Relaxed structures: P42/mnm SnO2(100) on R-3m KHoS2(10-11)

4 cells of SnO2(100) on 2 of KHoS2(10-11), with [012] along [01-1-1]; the film is strained by +1.2% and −4.5% in the plane and +2.1% along its normal. The learned potential PET-MAD placed the film on the substrate, for up to three pairs of terminations. DFT then relaxed up to 6 Å on each side of the interface, with the rest of the substrate held and the rest of the film rigid, and the same atoms of each slab alone.

The interface (12 Ho, 12 K, 64 O, 24 S and 32 Sn atoms), relaxed in r2SCAN+rVV10:
144
Lattice="-1.9998 7.3631 0 -7.9991 0 0 0 0 53.76" pbc="T T F"
K -6.024 4.327 6.779
S -7.968 6.513 7.618
S -4.03 6.447 7.665
Ho -8.014 0.431 8.699
Ho -3.986 0.502 8.744
S -6.018 2.298 9.422
S -1.981 2.238 9.483
K -8.039 4.574 10.182
K -3.959 4.557 10.204
S -6.01 6.883 11.197
S -1.989 6.884 11.187
Ho -1.996 1.238 12.026
Ho -6.001 1.256 12.019
S -7.999 2.875 12.953
S -4 2.875 12.953
K -5.999 5.191 13.754
K -2 5.191 13.754
S -5.999 0.143 14.555
S -2 0.143 14.555
Ho -7.999 1.781 15.464
Ho -4 1.781 15.464
S -5.999 3.418 16.373
S -2 3.418 16.373
K -7.999 5.734 17.175
K -4 5.734 17.175
S -7.999 0.686 17.976
S -4 0.686 17.976
Ho -5.999 2.324 18.885
Ho -2 2.324 18.885
S -7.999 3.962 19.794
S -4 3.962 19.794
K -5.999 6.277 20.596
K -2 6.277 20.596
S -5.999 1.229 21.397
S -2 1.229 21.397
Ho -8.027 2.863 22.327
Ho -3.978 2.865 22.304
S -5.989 4.488 23.18
S -2.006 4.468 23.353
K -8.054 6.876 23.866
K -3.949 6.769 24.167
S -3.969 1.716 24.735
S -8.068 1.747 24.874
Ho -5.996 3.234 25.587
Ho -1.957 3.406 25.973
S -7.709 5.211 26.242
S -4.081 4.772 26.738
K -5.831 7.162 27.131
O -3.033 2.089 27.667
O -3.171 7.326 27.812
O -6.287 2.947 27.866
O -1.39 4.512 28.282
Sn -4.435 3.232 28.741
Sn -7.33 4.551 28.667
Sn -9.737 6.441 28.832
Sn -1.886 1.321 29.123
O -7.763 6.511 29.431
O -5.378 4.742 29.709
O -8.084 0.975 29.871
O -2.853 2.818 30.072
O -3.037 0.05 30.232
O -5.438 1.961 30.284
O -8.008 3.76 30.428
O -2.585 5.625 30.463
Sn -4.861 0.267 31.167
Sn -7.256 2.115 31.312
Sn -4.434 5.746 31.289
Sn -1.851 3.948 31.387
O -6.631 0.402 32.198
O -6.254 5.966 32.155
O -1.123 2.264 32.25
O -3.7 4.156 32.284
O -3.923 1.35 32.745
O -6.409 3.21 32.792
O -8.927 5.034 32.815
O -3.452 6.873 32.773
Sn -2.101 1.183 33.712
Sn -4.6 3.024 33.712
Sn -7.1 4.865 33.712
Sn -9.6 6.705 33.712
O -0.277 1.01 34.647
O -2.776 2.851 34.647
O -5.276 4.692 34.647
O -7.776 6.532 34.647
O -3.025 0.09 35.203
O -5.525 1.931 35.203
O -8.024 3.771 35.203
O -2.525 5.612 35.203
Sn -4.85 0.262 36.139
Sn -7.35 2.103 36.139
Sn -1.85 3.943 36.139
Sn -4.35 5.784 36.139
O -6.675 0.434 37.072
O -1.175 2.274 37.072
O -3.675 4.115 37.072
O -6.175 5.956 37.072
O -3.926 1.354 37.63
O -6.425 3.195 37.63
O -8.925 5.036 37.63
O -3.426 6.877 37.63
Sn -2.101 1.183 38.564
Sn -4.6 3.024 38.564
Sn -7.1 4.865 38.564
Sn -9.6 6.705 38.564
O -0.277 1.01 39.5
O -2.776 2.851 39.5
O -5.276 4.692 39.5
O -7.776 6.532 39.5
O -3.025 0.09 40.056
O -5.525 1.931 40.056
O -8.024 3.771 40.056
O -2.525 5.612 40.056
Sn -4.85 0.262 40.991
Sn -7.35 2.103 40.991
Sn -1.85 3.943 40.991
Sn -4.35 5.784 40.991
O -6.686 0.422 41.901
O -1.186 2.263 41.901
O -3.686 4.103 41.901
O -6.186 5.944 41.901
O -3.939 1.336 42.511
O -6.439 3.177 42.511
O -8.938 5.017 42.511
O -3.439 6.858 42.511
Sn -2.095 1.19 43.413
Sn -4.595 3.03 43.413
Sn -7.095 4.871 43.413
Sn -9.594 6.712 43.413
O -8.228 1.073 44.286
O -2.729 2.914 44.286
O -5.229 4.755 44.286
O -7.728 6.596 44.286
O -2.927 0.199 45.008
O -5.426 2.04 45.008
O -7.926 3.881 45.008
O -2.427 5.721 45.008
Sn -4.871 0.223 45.847
Sn -7.371 2.064 45.847
Sn -1.871 3.905 45.847
Sn -4.371 5.746 45.847
O -6.498 0.642 46.899
O -0.999 2.483 46.899
O -3.498 4.324 46.899
O -5.998 6.164 46.899

The strained slab of P42/mnm SnO2(100) alone (64 O and 32 Sn atoms), relaxed in r2SCAN+rVV10:
96
Lattice="-1.9998 7.3631 0 -7.9991 0 0 0 0 33.6" pbc="T T F"
O -3.771 1.569 7.263
O -6.271 3.41 7.264
O -8.77 5.25 7.263
O -3.271 7.091 7.263
Sn -2.139 1.154 8.311
Sn -4.638 2.995 8.311
Sn -7.138 4.836 8.311
Sn -9.638 6.676 8.311
O -8.184 1.135 9.148
O -2.685 2.975 9.148
O -5.185 4.816 9.148
O -7.684 6.657 9.148
O -2.989 0.163 9.869
O -5.488 2.004 9.869
O -7.988 3.845 9.869
O -2.489 5.686 9.869
Sn -4.855 0.279 10.741
Sn -7.355 2.119 10.741
Sn -1.856 3.96 10.741
Sn -4.355 5.801 10.741
O -6.696 0.43 11.648
O -1.197 2.271 11.648
O -3.697 4.111 11.648
O -6.196 5.952 11.648
O -3.947 1.353 12.251
O -6.447 3.194 12.251
O -8.947 5.035 12.251
O -3.447 6.875 12.251
Sn -2.111 1.194 13.16
Sn -4.61 3.035 13.16
Sn -7.11 4.876 13.16
Sn -9.61 6.717 13.16
O -0.286 1.022 14.096
O -2.786 2.862 14.096
O -5.286 4.703 14.096
O -7.786 6.544 14.096
O -3.035 0.101 14.652
O -5.535 1.942 14.652
O -8.034 3.783 14.652
O -2.535 5.623 14.652
Sn -4.86 0.273 15.587
Sn -7.359 2.114 15.587
Sn -1.86 3.955 15.587
Sn -4.36 5.795 15.587
O -6.685 0.445 16.521
O -1.185 2.286 16.521
O -3.685 4.127 16.521
O -6.185 5.967 16.521
O -3.936 1.366 17.079
O -6.435 3.207 17.079
O -8.935 5.047 17.079
O -3.436 6.888 17.079
Sn -2.111 1.194 18.013
Sn -4.61 3.035 18.013
Sn -7.11 4.876 18.013
Sn -9.61 6.717 18.013
O -0.286 1.022 18.948
O -2.786 2.862 18.948
O -5.286 4.703 18.948
O -7.786 6.544 18.948
O -3.035 0.101 19.505
O -5.535 1.942 19.505
O -8.034 3.783 19.505
O -2.535 5.623 19.505
Sn -4.86 0.273 20.44
Sn -7.359 2.114 20.44
Sn -1.86 3.955 20.44
Sn -4.36 5.795 20.44
O -6.695 0.433 21.35
O -1.196 2.274 21.35
O -3.696 4.115 21.35
O -6.196 5.955 21.35
O -3.949 1.347 21.96
O -6.449 3.188 21.96
O -8.948 5.029 21.96
O -3.449 6.87 21.96
Sn -2.105 1.201 22.862
Sn -4.605 3.042 22.862
Sn -7.104 4.883 22.862
Sn -9.604 6.723 22.862
O -8.238 1.085 23.734
O -2.739 2.926 23.734
O -5.239 4.766 23.734
O -7.738 6.607 23.734
O -2.937 0.21 24.456
O -5.436 2.051 24.456
O -7.936 3.892 24.456
O -2.437 5.733 24.456
Sn -4.881 0.235 25.296
Sn -7.381 2.075 25.296
Sn -1.881 3.916 25.296
Sn -4.381 5.757 25.296
O -6.508 0.653 26.347
O -1.009 2.494 26.347
O -3.508 4.335 26.347
O -6.008 6.176 26.347
